Relaxed structures from a DFT study of these cases:
- an O vacancy near the interface of amorphous Al2O3 on amorphous InGaZn4O7
- an O vacancy with 2 N in place of 2 O beside it near the interface of amorphous Al2O3 on amorphous InGaZn4O7

They can include metastable forms and reference structures, such as a clean host or a free molecule. Learned potentials proposed many of the starting structures, and made any amorphous part.

A periodic cell (Al52Ga11In11N2O152Zn44, charge +3, net moment 1 μB), relaxed in r2SCAN:
272
Lattice="11 0 0 0 11 0 0 0 25.5228" pbc="T T T"
O 2.201 0.326 0.014
Al 3.641 1.359 0.046
Zn 3.575 4.385 0.053
Zn 0.569 1.331 0.189
O 5.526 3.897 0.181
O 8.579 7.761 0.201
Al 10.703 4.578 0.364
Zn 2.295 6.952 0.358
Zn 10.54 7.901 0.432
Zn 5.11 8.652 0.4
Ga 6.663 0.51 0.516
O 7.017 9.739 0.607
In 7.576 5.832 0.672
O 3.227 8.836 0.801
Zn 8.628 2.333 1.4
O 3.003 5.593 1.453
O 6.032 7.214 1.466
O 3.961 1.889 1.708
O 10.428 1.567 1.826
O 6.89 1.377 2.124
O 7.763 4.004 2.064
O 0.877 7.611 2.105
In 7.756 8.467 2.141
O 10.852 4.475 2.164
In 5.715 3.2 2.261
Zn 4.475 6.512 2.378
Zn 1.357 5.712 2.571
O 8.718 6.629 2.616
Zn 2.373 8.885 2.612
Zn 10.688 10.898 2.748
Ga 3.05 0.958 3.026
O 9.544 9.365 3
O 1.665 10.679 3.028
Zn 0.324 2.773 3.171
O 4.875 4.868 3.333
Zn 10.477 7.655 3.503
In 8.943 4.816 3.636
O 3.807 7.901 3.628
O 6.967 9.616 3.697
Zn 6.319 0.614 3.83
O 2.15 2.412 3.825
O 4.392 10.977 3.82
O 5.499 2.475 4.376
Zn 5.264 8.954 4.42
O 1.943 5.479 4.453
In 3.408 3.859 4.63
Ga 8.68 10.012 4.639
O 10.181 3.358 4.728
O 10.297 0.179 4.794
Zn 5.733 5.769 4.828
O 0.951 8.398 4.849
Zn 1.093 10.358 5.042
O 9.946 6.332 5.07
Zn 2.623 7.306 5.077
O 7.553 5.014 5.269
O 7.701 0.46 5.385
O 6.347 7.392 5.594
Zn 4.285 0.549 5.678
In 0.366 4.836 5.741
Zn 9.421 1.584 5.895
Ga 8.131 6.852 5.911
O 8.904 8.666 5.894
In 6.437 3.245 6.134
O 4.644 4.638 6.076
O 2.426 0.219 6.174
O 5.049 9.769 6.186
O 1.811 3.581 6.644
In 10.782 7.976 6.569
O 3.307 7.729 6.848
Zn 1.498 1.659 6.946
Zn 6.63 10.793 6.888
O 5.395 1.452 7.041
O 8.172 2.467 7.143
Zn 5.346 8.172 7.249
O 0.573 6.174 7.431
Zn 2.802 9.605 7.393
O 10.68 1.493 7.55
O 0.824 9.378 7.623
O 8.675 6.806 7.743
Zn 4.661 5.116 7.934
O 6.243 4.041 8.192
Zn 2.327 6.811 8.211
O 6.662 9.536 8.38
Zn 9.702 2.865 8.539
Ga 1.958 3.825 8.497
O 5.571 6.74 8.528
Zn 4.203 1.19 8.552
Zn 0.04 10.845 8.554
O 2.522 2.096 8.848
Zn 6.95 2.332 8.752
Zn 7.284 5.604 8.831
Zn 10.219 5.717 8.891
O 3.829 10.295 8.928
O 3.107 5.112 9.088
In 8.289 8.44 9.081
O 8.779 4.452 9.338
O 0.388 4.003 9.417
O 9.436 10.112 9.55
O 5.646 1.427 9.917
O 2.413 7.632 9.907
O 8.529 2.029 10.049
Zn 5.606 10.206 10.025
O 10.377 7.121 10.233
O 1.107 10.965 10.212
O 7.485 7.044 10.412
Zn 5.488 7.261 10.397
Ga 8.468 0.316 10.673
In 2.783 9.588 10.669
In 2.101 1.697 10.923
Ga 1.022 7.233 10.992
Ga 8.386 3.67 11.075
Zn 3.474 5.141 11.109
O 4.718 8.827 11.231
Zn 10.697 9.873 11.191
O 7.075 10.368 11.271
Ga 5.339 2.504 11.368
O 3.636 3.219 11.437
O 6.579 3.889 11.378
Zn 0.34 4.363 11.364
Zn 8.929 6.937 11.74
O 3.402 0.303 11.8
O 9.552 4.925 11.839
O 4.897 6.133 11.983
O 1.108 8.792 11.967
O 9.664 0.262 12.069
O 0.626 2.597 12.125
O 1.663 5.736 12.063
O 9.263 8.662 12.601
Zn 6.433 5.28 12.784
Ga 10.12 1.762 12.941
O 8.502 2.656 12.925
Zn 4.741 7.883 12.968
Zn 7.652 9.659 12.969
O 5.57 1.647 13.137
Al 4.02 0.606 13.382
O 7.955 6.205 13.636
Zn 10.884 8.818 13.605
Zn 9.528 5.12 13.783
Al 1.756 6.365 13.794
O 2.967 7.649 13.807
O 3.069 1.914 14.06
Ga 7.153 2.282 14.122
O 0.068 6.921 14.087
O 6.331 8.416 14.092
Zn 1.336 2.649 14.169
Zn 4.468 3.161 14.252
O 10.964 1.272 14.444
O 6.239 4.002 14.38
O 4.175 10.121 14.381
O 10.819 3.975 14.461
O 7.171 10.786 14.566
O 1.208 9.745 14.746
Al 7.585 7.381 14.944
Al 2.813 9.009 14.92
Al 5.775 9.85 15.265
N 1.721 5.605 15.497
Al 0.273 0.014 15.565
O 7.848 1.914 15.811
O 9.123 7.769 15.828
Al 10.976 6.839 15.88
O 9.649 10.368 15.935
Al 8.097 0.189 16.018
Al 6.05 4.856 16.023
N 4.271 5.583 15.97
O 4.479 3.162 16.223
Al 10.912 3.918 16.203
O 6.738 6.495 16.173
O 1.559 3.098 16.28
Al 2.913 4.3 16.326
O 3.137 8.381 16.528
O 5.35 0.183 16.593
O 10.175 5.5 16.677
O 6.483 8.973 16.678
O 7.486 4.245 16.965
O 0.358 8.213 16.995
Al 9.729 8.957 17.003
O 0.841 0.479 17.08
Al 4.856 1.762 17.241
O 9.914 2.991 17.261
Al 8.03 2.597 17.526
Al 3.599 6.487 17.524
Al 1.6 1.893 17.62
Al 8.677 5.366 17.647
O 7.761 0.038 17.766
Al 6.47 7.489 17.787
Al 1.919 8.655 17.819
O 3.28 1.481 18.002
O 3.04 4.767 18.008
Al 6.128 10.268 18.016
O 6.22 2.418 18.208
O 5.112 6.508 18.448
O 7.842 6.636 18.54
O 2.447 7.213 18.628
O 9.499 9.431 18.685
O 2.251 10.023 18.843
O 1.123 2.935 18.954
O 5.937 8.814 19.049
O 8.843 1.92 19.07
Al 10.241 3.092 19.148
O 9.2 4.587 19.184
O 5.154 0.184 19.343
Al 8.979 0.159 19.262
Al 3.379 0.294 19.309
Al 2.539 4.181 19.603
Al 5.811 3.118 19.76
O 4.005 3.114 20.123
O 6.507 4.716 20.092
O 1.137 5.311 20.082
Al 5.229 5.932 20.128
O 0.739 8.409 20.136
Al 10.01 8.514 20.093
Al 8.193 5.644 20.216
O 10.704 0.263 20.271
Al 2.02 6.977 20.349
Al 1.201 10.137 20.446
O 9.332 7.013 20.501
O 3.59 5.584 20.642
Al 5.051 8.646 20.589
O 7.794 10.805 20.569
O 2.474 0.403 20.814
Al 6.159 0.359 20.926
O 10.552 3.04 20.974
O 3.319 8.341 20.982
O 5.976 2.091 21.179
O 5.887 7.175 21.203
Al 0.56 4.398 21.45
Al 10.77 1.436 21.693
O 9.556 9.198 21.676
O 5.31 9.989 21.666
Al 4.324 2.631 21.871
O 2.191 3.789 22.025
O 8.385 5.567 22.073
O 1.842 6.652 22.154
Al 9.047 7.31 22.234
Al 8.438 10.488 22.251
O 0.976 10.065 22.377
O 9.256 1.135 22.537
Al 3.3 5.348 22.527
Al 2.378 0.32 22.604
O 4 1.145 22.772
O 4.736 4.1 22.822
Al 2.983 8.082 22.764
O 1.099 1.62 22.95
O 6.854 0.329 22.982
O 10.797 4.829 22.997
O 7.647 7.961 23.03
Al 5.991 7.238 23.113
O 4.227 6.843 23.164
O 10.451 7.505 23.32
O 7.566 3.392 23.417
Al 8.97 4.586 23.376
Al 10.639 9.324 23.405
Al 5.085 10.563 23.404
O 3.276 9.854 23.509
Al 7.914 1.672 23.553
Al 0.834 6.363 23.683
Al 1.664 3.269 23.775
O 8.985 9.962 23.925
Al 6.055 4.232 24.018
O 2.298 5.094 24.098
O 5.77 8.882 24.117
O 6.544 5.897 24.238
O 1.954 7.874 24.246
Al 7.722 8.902 24.582
O 3.052 2.738 24.742
Al 2.141 9.576 25.036
O 5.069 0.42 25.096
O 0.423 3.165 25.12
O 0.318 9.555 25.118
O 9.089 4.734 25.159
O 8.031 1.479 25.279
O 0.372 6.144 25.457

A periodic cell (Al52Ga11In11N2O152Zn44, charge +3, net moment 1 μB), relaxed in r2SCAN:
272
Lattice="11 0 0 0 11 0 0 0 25.5228" pbc="T T T"
O 2.189 0.338 0.039
Al 3.625 1.378 0.068
Zn 3.597 4.393 0.051
O 5.529 3.849 0.169
O 8.611 7.805 0.22
Zn 0.574 1.335 0.271
Al 10.758 4.591 0.431
Zn 2.303 6.991 0.377
Zn 5.112 8.68 0.424
Ga 6.644 0.533 0.522
Zn 10.566 7.92 0.47
O 7.012 9.762 0.62
In 7.608 5.856 0.688
O 3.221 8.861 0.791
Zn 8.632 2.32 1.443
O 3.023 5.608 1.44
O 6.051 7.235 1.465
O 3.952 1.883 1.734
O 10.426 1.56 1.879
O 6.885 1.374 2.139
O 7.769 4.003 2.072
O 0.901 7.607 2.103
O 10.899 4.487 2.214
In 7.777 8.481 2.154
In 5.721 3.198 2.269
Zn 4.505 6.509 2.374
Zn 1.411 5.716 2.606
O 8.725 6.616 2.604
Zn 2.383 8.909 2.621
Zn 10.72 10.898 2.83
O 9.564 9.357 3.019
Ga 3.058 0.942 3.069
O 1.675 10.671 3.08
Zn 0.338 2.764 3.211
O 4.878 4.864 3.334
Zn 10.491 7.642 3.512
In 8.951 4.805 3.65
O 3.825 7.906 3.598
O 6.984 9.616 3.703
O 4.412 10.963 3.841
Zn 6.329 0.611 3.856
O 2.159 2.399 3.859
O 5.511 2.479 4.38
Zn 5.289 8.927 4.425
O 1.974 5.443 4.479
In 3.446 3.82 4.638
O 10.18 3.33 4.745
Ga 8.684 9.992 4.663
O 10.302 0.156 4.842
O 0.946 8.35 4.845
Zn 5.729 5.731 4.853
Zn 2.632 7.297 5.027
O 9.96 6.29 5.062
Zn 1.058 10.303 5.198
O 7.554 4.982 5.273
O 7.715 0.447 5.408
O 6.349 7.364 5.576
Zn 4.307 0.484 5.715
In 0.38 4.79 5.749
Ga 8.123 6.814 5.915
O 8.904 8.618 5.885
Zn 9.435 1.552 5.953
O 4.647 4.599 6.103
O 2.46 0.218 6.213
In 6.461 3.204 6.154
O 5.133 9.744 6.189
In 10.774 7.917 6.569
O 1.78 3.557 6.731
O 3.339 7.749 6.772
Zn 6.678 10.764 6.932
O 5.418 1.424 7.049
Zn 1.495 1.623 6.999
O 8.19 2.448 7.177
Zn 5.378 8.148 7.249
O 0.578 6.134 7.438
O 0.742 9.501 7.436
Zn 2.754 9.556 7.445
O 10.687 1.463 7.624
O 8.672 6.734 7.729
Zn 4.664 5.016 7.981
Zn 2.452 6.653 8.039
O 6.263 3.998 8.205
O 6.736 9.47 8.4
Zn 4.186 1.207 8.537
O 5.535 6.686 8.496
Zn 9.7 2.82 8.611
Ga 1.905 3.783 8.589
Zn 0.015 10.797 8.658
Zn 6.965 2.296 8.8
Zn 10.169 5.609 8.847
O 2.493 2.06 8.922
Zn 7.279 5.557 8.872
O 3.869 10.295 8.888
O 3.093 5.078 9.129
In 8.385 8.371 9.136
O 8.759 4.397 9.426
O 0.373 4.023 9.548
O 2.288 7.824 9.523
O 9.465 10.066 9.662
O 5.596 1.425 9.908
Zn 5.666 10.208 9.969
O 8.536 1.968 10.063
O 10.213 7.118 10.112
O 1.127 10.848 10.291
O 7.46 6.989 10.396
Zn 5.489 7.181 10.37
Ga 0.942 7.24 10.533
In 2.858 9.575 10.619
Ga 8.564 0.298 10.8
In 2.098 1.615 10.99
Ga 8.384 3.556 11.162
Zn 3.388 5.061 11.201
O 4.757 8.783 11.179
O 7.01 10.554 11.321
Ga 5.331 2.443 11.404
O 6.56 3.825 11.365
O 3.618 3.158 11.536
Zn 10.748 9.787 11.454
Zn 0.304 4.333 11.563
Zn 8.846 6.784 11.812
O 3.436 0.231 11.862
O 1.565 5.938 11.863
O 1.245 8.577 11.855
O 9.493 4.812 12.039
O 4.82 6.111 11.96
O 9.794 0.277 12.143
O 0.732 2.547 12.226
O 9.153 8.687 12.401
Zn 6.268 5.139 12.804
Zn 7.44 9.541 12.83
O 8.481 2.397 12.882
Zn 4.752 7.864 12.928
Al 1.553 7.32 13.09
O 5.544 1.668 13.192
Ga 10.217 1.74 13.183
Al 4.099 0.507 13.434
O 7.751 6.256 13.436
O 3.025 7.793 13.85
Zn 8.912 4.577 13.99
O 0.168 7.52 14.079
O 6.3 8.467 14.077
Zn 9.85 9.019 14.131
Ga 7.187 2.075 14.19
O 0.27 0.651 14.316
O 3.16 1.635 14.317
Zn 1.423 2.274 14.27
Zn 4.304 3.138 14.252
O 10.575 3.336 14.384
O 6.928 3.964 14.367
O 4.295 10.068 14.476
O 7.254 10.872 14.612
Al 7.388 7.228 14.845
N 4.283 4.828 15.132
Al 3.074 8.932 15.18
Al 5.903 9.866 15.308
O 8.934 7.872 15.46
Al 10.771 6.847 15.632
O 9.631 5.462 15.746
N 1.25 5.684 15.727
O 8.141 1.891 15.881
Al 0.038 4.148 15.859
Al 6.149 4.547 15.911
O 1.641 9.64 15.919
Al 0.373 10.898 15.881
O 9.725 10.138 15.969
Al 8.277 0.152 16.07
O 5.267 2.895 16.065
O 1.732 3.173 16.117
Al 2.728 4.659 16.117
O 6.444 6.362 16.059
O 3.479 8.03 16.629
O 5.38 0.037 16.669
O 6.691 8.944 16.668
O 7.5 4.206 17.149
O 0.038 7.886 17.084
O 0.462 0.95 17.203
Al 4.937 1.652 17.231
Al 9.329 8.488 17.163
O 10.318 3.875 17.396
Al 1.671 2.085 17.543
Al 8.95 5.197 17.506
Al 7.848 2.491 17.572
Al 1.718 8.623 17.56
Al 6.594 7.398 17.651
O 7.771 0.113 17.787
O 3.152 4.958 17.802
Al 3.659 6.688 17.781
O 8.363 6.978 17.823
O 3.294 1.424 17.872
Al 6.203 10.196 18.059
O 6.22 2.28 18.366
O 5.268 6.439 18.466
O 2.322 7.324 18.657
O 9.428 9.458 18.686
O 2.027 9.98 18.701
O 9.105 2.015 18.773
O 1.335 3.074 18.938
O 6.029 8.72 19.039
Al 10.405 3.293 19.085
Al 3.268 0.178 19.172
Al 9.06 0.237 19.209
O 5.062 0.044 19.335
O 9.215 4.712 19.288
Al 2.615 4.322 19.462
Al 5.793 3.159 19.805
O 4.018 3.234 20.026
O 1.171 5.339 20.09
Al 9.831 8.489 20.08
O 6.576 4.74 20.179
Al 5.297 5.966 20.198
O 0.568 8.36 20.241
O 10.651 0.28 20.272
Al 1.926 7.065 20.367
Al 1.091 10.105 20.39
Al 8.245 5.459 20.479
O 8.846 7.128 20.469
O 7.796 10.993 20.521
O 3.622 5.65 20.576
Al 5.078 8.681 20.586
O 2.424 0.328 20.715
Al 6.103 0.407 20.886
O 10.642 3.053 20.897
O 3.311 8.391 20.964
O 5.876 2.119 21.193
O 5.883 7.216 21.269
Al 0.702 4.34 21.447
Al 10.77 1.458 21.669
O 9.454 9.207 21.669
O 5.363 10.003 21.678
Al 4.171 2.717 21.843
O 2.339 3.751 22.035
O 8.574 5.54 22.213
O 1.871 6.649 22.151
Al 8.418 10.57 22.219
Al 8.99 7.355 22.265
O 0.92 10.098 22.35
Al 2.35 0.324 22.525
O 9.26 1.205 22.537
Al 3.34 5.386 22.538
O 3.945 1.169 22.697
O 4.777 4.154 22.79
Al 2.989 8.121 22.758
O 1.101 1.661 22.9
O 6.856 0.374 22.993
O 10.94 4.698 23.028
O 7.632 7.929 23.135
O 4.218 6.881 23.178
Al 5.967 7.277 23.186
O 10.473 7.5 23.25
O 7.616 3.414 23.444
Al 10.622 9.336 23.396
Al 5.074 10.608 23.395
Al 9.108 4.506 23.478
O 3.251 9.887 23.481
Al 7.92 1.688 23.588
Al 0.87 6.38 23.689
Al 1.651 3.294 23.802
O 8.975 10.001 23.902
Al 6.074 4.234 24.023
O 2.328 5.111 24.095
O 5.742 8.929 24.131
O 1.957 7.891 24.235
O 6.513 5.905 24.285
Al 7.733 8.948 24.612
O 3.056 2.748 24.736
Al 2.134 9.602 25.025
O 5.057 0.464 25.079
O 0.311 9.556 25.101
O 0.449 3.163 25.182
O 9.145 4.726 25.226
O 8.039 1.486 25.306
O 0.385 6.157 25.448

A periodic cell (Al52Ga11In11N2O152Zn44, charge +4), relaxed in r2SCAN:
272
Lattice="11 0 0 0 11 0 0 0 25.5228" pbc="T T T"
Zn 3.595 4.38 0.049
O 2.194 0.327 0.06
Al 3.627 1.37 0.071
O 5.525 3.836 0.167
O 8.615 7.804 0.226
Zn 0.576 1.33 0.256
Al 10.758 4.589 0.427
Zn 2.326 6.966 0.352
Zn 5.117 8.682 0.414
Ga 6.648 0.528 0.512
Zn 10.575 7.917 0.461
O 7.009 9.756 0.619
In 7.612 5.857 0.68
O 3.227 8.847 0.79
Zn 8.642 2.317 1.431
O 3.029 5.599 1.448
O 6.06 7.236 1.468
O 3.957 1.876 1.741
O 10.436 1.557 1.881
O 6.893 1.367 2.134
O 7.782 4.002 2.07
O 0.9 7.605 2.114
O 10.899 4.486 2.217
In 7.783 8.483 2.151
In 5.738 3.192 2.251
Zn 4.513 6.505 2.365
Zn 1.411 5.721 2.604
O 8.736 6.627 2.627
Zn 2.388 8.892 2.611
Zn 10.728 10.896 2.824
O 9.568 9.362 3.029
Ga 3.06 0.934 3.067
O 1.684 10.657 3.099
Zn 0.346 2.763 3.205
O 4.899 4.859 3.328
Zn 10.489 7.634 3.51
In 8.966 4.803 3.646
O 3.833 7.896 3.606
O 6.988 9.621 3.71
Zn 6.34 0.603 3.846
O 2.163 2.386 3.879
O 4.419 10.962 3.853
O 5.53 2.465 4.373
Zn 5.297 8.917 4.42
O 1.983 5.434 4.485
In 3.463 3.822 4.606
Ga 8.699 9.987 4.667
O 10.194 3.323 4.754
Zn 5.742 5.733 4.846
O 10.318 0.152 4.853
O 0.958 8.34 4.855
Zn 2.644 7.29 5.035
O 9.971 6.284 5.082
Zn 1.083 10.293 5.179
O 7.563 4.984 5.271
O 7.726 0.447 5.405
O 6.355 7.361 5.589
Zn 4.316 0.486 5.717
In 0.393 4.784 5.757
Zn 9.447 1.55 5.944
Ga 8.135 6.81 5.92
O 8.909 8.617 5.894
In 6.474 3.205 6.14
O 4.656 4.586 6.093
O 2.469 0.214 6.229
O 5.139 9.739 6.187
In 10.781 7.907 6.572
O 1.776 3.548 6.774
O 3.358 7.743 6.788
Zn 6.688 10.758 6.924
Zn 1.485 1.629 6.954
O 5.422 1.419 7.056
O 8.203 2.444 7.161
Zn 5.387 8.146 7.254
O 0.595 6.125 7.456
O 0.762 9.471 7.461
Zn 2.758 9.55 7.459
O 10.703 1.457 7.631
O 8.683 6.737 7.738
Zn 4.674 5.011 7.965
Zn 2.453 6.657 8.055
O 6.282 3.997 8.196
O 6.731 9.454 8.388
Zn 4.171 1.2 8.534
O 5.552 6.676 8.498
Zn 9.709 2.822 8.598
Ga 1.898 3.773 8.624
Zn 0.021 10.78 8.656
Zn 6.976 2.286 8.777
Zn 7.292 5.554 8.871
Zn 10.196 5.615 8.866
O 3.876 10.291 8.895
O 2.53 2.086 9.032
O 3.115 5.061 9.139
In 8.399 8.376 9.136
O 8.781 4.406 9.416
O 0.383 4.014 9.604
O 2.336 7.787 9.573
O 9.476 10.065 9.655
O 5.597 1.429 9.89
O 8.543 1.973 10.034
Zn 5.689 10.217 9.961
O 10.23 7.122 10.131
O 1.133 10.811 10.291
O 7.474 6.986 10.398
Zn 5.511 7.202 10.368
Ga 0.958 7.246 10.567
In 2.87 9.574 10.639
Ga 8.618 0.316 10.802
In 2.028 1.58 11.026
Zn 3.4 5.137 11.148
Ga 8.423 3.554 11.153
O 4.777 8.806 11.168
O 6.597 3.834 11.331
O 7.056 10.56 11.291
Ga 5.418 2.415 11.398
Zn 10.761 9.762 11.509
Zn 0.321 4.351 11.62
O 3.734 3.25 11.734
Zn 8.862 6.807 11.817
O 3.416 0.268 11.888
O 1.579 5.932 11.886
O 1.261 8.56 11.897
O 4.841 6.122 11.969
O 9.907 0.35 12.088
O 9.497 4.825 12.05
O 0.813 2.596 12.335
O 9.165 8.716 12.405
O 8.475 2.354 12.814
Zn 6.329 5.15 12.751
Zn 7.442 9.575 12.836
Zn 4.722 7.887 12.91
O 5.602 1.614 13.143
Al 1.545 7.283 13.149
Ga 10.226 1.776 13.227
Al 4.119 0.543 13.454
O 7.757 6.271 13.455
Zn 4.047 3.357 13.676
O 3.03 7.791 13.861
Zn 8.937 4.652 14.032
O 6.243 8.496 14.024
Ga 7.201 2.074 14.129
O 0.165 7.572 14.137
Zn 9.786 8.953 14.192
Zn 1.48 2.188 14.35
O 0.28 0.675 14.356
O 3.273 1.721 14.361
O 10.439 3.325 14.421
O 6.922 3.954 14.362
O 4.252 10.091 14.477
O 7.268 10.835 14.579
Al 7.291 7.271 14.824
Al 3.057 8.937 15.185
N 4.338 4.316 15.307
Al 5.862 9.909 15.273
N 1.369 5.533 15.545
O 8.713 8.006 15.492
Al 0.052 6.757 15.667
Al 0.064 4.139 15.843
O 9.713 5.572 15.783
O 8.06 1.875 15.858
Al 6.247 4.606 15.904
O 1.647 9.668 15.94
Al 0.353 10.887 15.912
O 6.35 6.382 16.026
O 9.727 10.146 15.952
Al 8.263 0.134 16.052
O 1.661 3.062 16.164
O 5.019 3.249 16.218
Al 2.7 4.516 16.174
O 5.4 0.186 16.589
O 3.41 8.005 16.632
O 6.434 8.955 16.663
O 7.555 4.231 17.098
O 0.068 7.865 17.063
Al 9.343 8.447 17.139
Al 4.836 1.727 17.19
O 0.381 0.882 17.285
O 10.303 3.86 17.376
Al 7.856 2.51 17.541
Al 8.986 5.24 17.495
Al 1.584 2.026 17.61
Al 1.74 8.633 17.576
Al 6.539 7.444 17.665
O 7.758 0.068 17.765
O 3.134 4.928 17.827
Al 3.612 6.662 17.785
O 8.309 6.992 17.811
O 3.238 1.418 17.872
Al 6.144 10.232 18.022
O 6.177 2.347 18.253
O 5.231 6.461 18.467
O 2.299 7.315 18.674
O 9.451 9.439 18.658
O 2.042 9.978 18.719
O 9.067 2.016 18.765
O 1.295 3.067 18.97
Al 10.371 3.303 19.086
O 6.029 8.756 19.055
Al 3.268 0.185 19.189
Al 9.061 0.22 19.181
O 5.06 0.087 19.3
O 9.215 4.736 19.269
Al 2.596 4.311 19.491
Al 5.776 3.158 19.757
O 4.003 3.212 20.014
O 6.565 4.737 20.139
O 1.155 5.34 20.099
Al 9.825 8.494 20.075
Al 5.283 5.961 20.193
O 0.561 8.363 20.25
O 10.645 0.282 20.265
Al 1.907 7.066 20.379
Al 1.085 10.107 20.399
Al 8.23 5.467 20.464
O 8.841 7.131 20.461
O 7.805 10.987 20.507
O 3.617 5.63 20.584
Al 5.079 8.67 20.591
O 2.416 0.339 20.721
Al 6.116 0.401 20.867
O 10.602 3.06 20.905
O 3.312 8.383 20.969
O 5.889 2.118 21.144
O 5.883 7.202 21.267
Al 0.68 4.337 21.451
Al 10.762 1.459 21.664
O 9.45 9.203 21.668
O 5.352 10.013 21.658
Al 4.187 2.707 21.827
O 2.324 3.752 22.03
O 8.566 5.535 22.198
O 1.869 6.646 22.158
Al 8.42 10.572 22.21
Al 8.989 7.352 22.258
O 0.916 10.102 22.351
Al 2.348 0.328 22.528
O 9.259 1.199 22.537
Al 3.335 5.378 22.535
O 3.953 1.169 22.69
O 4.777 4.142 22.783
Al 2.99 8.117 22.76
O 1.095 1.662 22.9
O 6.852 0.379 22.976
O 10.932 4.705 23.035
O 7.633 7.912 23.14
O 4.217 6.874 23.181
Al 5.967 7.267 23.185
O 10.468 7.5 23.253
O 7.613 3.411 23.443
Al 10.617 9.336 23.394
Al 5.073 10.614 23.382
Al 9.1 4.508 23.471
O 3.248 9.89 23.482
Al 7.92 1.686 23.582
Al 0.862 6.377 23.687
Al 1.65 3.289 23.799
O 8.968 9.999 23.898
Al 6.071 4.225 24.02
O 2.33 5.105 24.099
O 5.744 8.931 24.119
O 1.955 7.891 24.237
O 6.507 5.896 24.291
Al 7.733 8.942 24.606
O 3.049 2.736 24.739
Al 2.134 9.597 25.027
O 5.059 0.461 25.075
O 0.31 9.559 25.1
O 0.447 3.16 25.182
O 9.145 4.729 25.222
O 8.043 1.482 25.301
O 0.392 6.155 25.454
